Relaxed surfaces of KTa2Hf4N9 (C2/m)

Miller indices refer to the conventional cell with roughly a = 5.6 Å, b = 9.6 Å, c = 9.0 Å, beta = 90.3°. A slab's termination, or an adsorbate's site, needn't be the most stable one. Unless it was free, the lattice is the bulk crystal's, which may come from another functional.

A (001) slab (16 Hf, 4 K, 36 N and 8 Ta atoms), relaxed in r2SCAN:
64
Lattice="5.5541 0 0 -0.0046 9.6174 0 0 0 34.2986" pbc="T T F"
K -0.002 9.596 8.079
N 1.799 0.073 10.167
N 4.717 1.581 10.153
N 1.819 3.136 10.162
N 4.599 4.891 10.154
N 1.932 6.445 10.168
N 4.606 7.996 10.151
Ta 3.712 6.421 10.95
Ta 0.934 1.631 11.012
Hf 3.712 3.221 11.002
Hf 0.947 4.822 11.001
Hf 3.689 0.005 11.086
Hf 0.922 8.017 11.09
N 0.023 3.192 12.449
N 2.791 4.824 12.431
N 5.548 0.005 12.491
N 2.759 1.62 12.47
N 5.54 6.436 12.457
N 2.794 8.026 12.479
Hf 4.636 4.822 13.849
Hf 1.855 0.007 13.908
Hf 4.629 1.617 13.888
Ta 1.849 3.199 13.93
Hf 1.856 6.42 13.871
Ta 4.622 8.017 13.958
N 0.977 4.748 14.743
N 0.958 1.671 14.777
N 3.62 3.233 14.752
N 3.734 6.462 14.761
N 0.844 8.024 14.778
N 3.753 9.56 14.786
K 2.772 4.785 17.127
K 5.524 9.591 17.172
N 4.68 1.526 19.547
N 1.788 3.088 19.522
N 4.542 4.816 19.513
N 1.897 6.353 19.521
N 4.562 7.914 19.537
N 1.77 0.011 19.556
Ta 3.673 6.36 20.341
Ta 0.897 1.56 20.369
Hf 3.671 3.142 20.411
Hf 0.891 4.752 20.39
Hf 0.886 7.956 20.427
Hf 3.659 9.555 20.45
N 2.723 1.567 21.85
N 5.541 3.139 21.829
N 2.752 4.754 21.808
N 5.501 6.35 21.82
N 2.756 7.941 21.841
N 5.505 9.552 21.868
Hf 4.611 4.754 23.213
Hf 1.82 6.36 23.208
Hf 4.588 1.538 23.296
Ta 1.812 3.128 23.287
Ta 4.584 7.955 23.349
Hf 1.795 9.555 23.298
N 0.928 1.623 24.136
N 3.583 3.178 24.145
N 0.947 4.686 24.131
N 3.69 6.38 24.147
N 0.809 7.932 24.13
N 3.697 9.486 24.144
K 2.743 4.781 26.22

A (001) slab (8 Hf, 2 K, 18 N and 4 Ta atoms), relaxed in r2SCAN with the first 13 atoms held:
32
Lattice="5.5519 0 0 -2.7759 4.8107 0 0 0 31.9202" pbc="T T F"
N 0 0 12.465
N 2.776 1.583 12.465
N 0 3.228 12.465
Ta 1.862 0 13.945
Hf 4.624 1.605 13.881
Hf 1.848 3.206 13.881
N 3.643 0 14.771
N 0.959 1.527 14.767
N -1.817 3.284 14.767
K 0.029 0 17.149
N 1.966 0 19.528
N 4.65 1.527 19.532
N 1.874 3.284 19.532
K 5.551 0 7.953
N 1.903 0 10.152
N 4.593 1.522 10.157
N 1.817 3.289 10.157
Ta 3.683 0 10.999
Hf 0.927 1.607 11.07
Hf 3.703 3.203 11.07
Ta 3.745 0 20.373
Hf 0.984 1.608 20.446
Hf -1.792 3.202 20.446
N 0.05 0 21.82
N 2.839 1.583 21.812
N 0.063 3.228 21.812
Ta 1.913 0 23.324
Hf -0.865 1.598 23.294
Hf 1.911 3.213 23.294
N 3.683 0 24.108
N 1.027 1.537 24.101
N -1.749 3.274 24.101
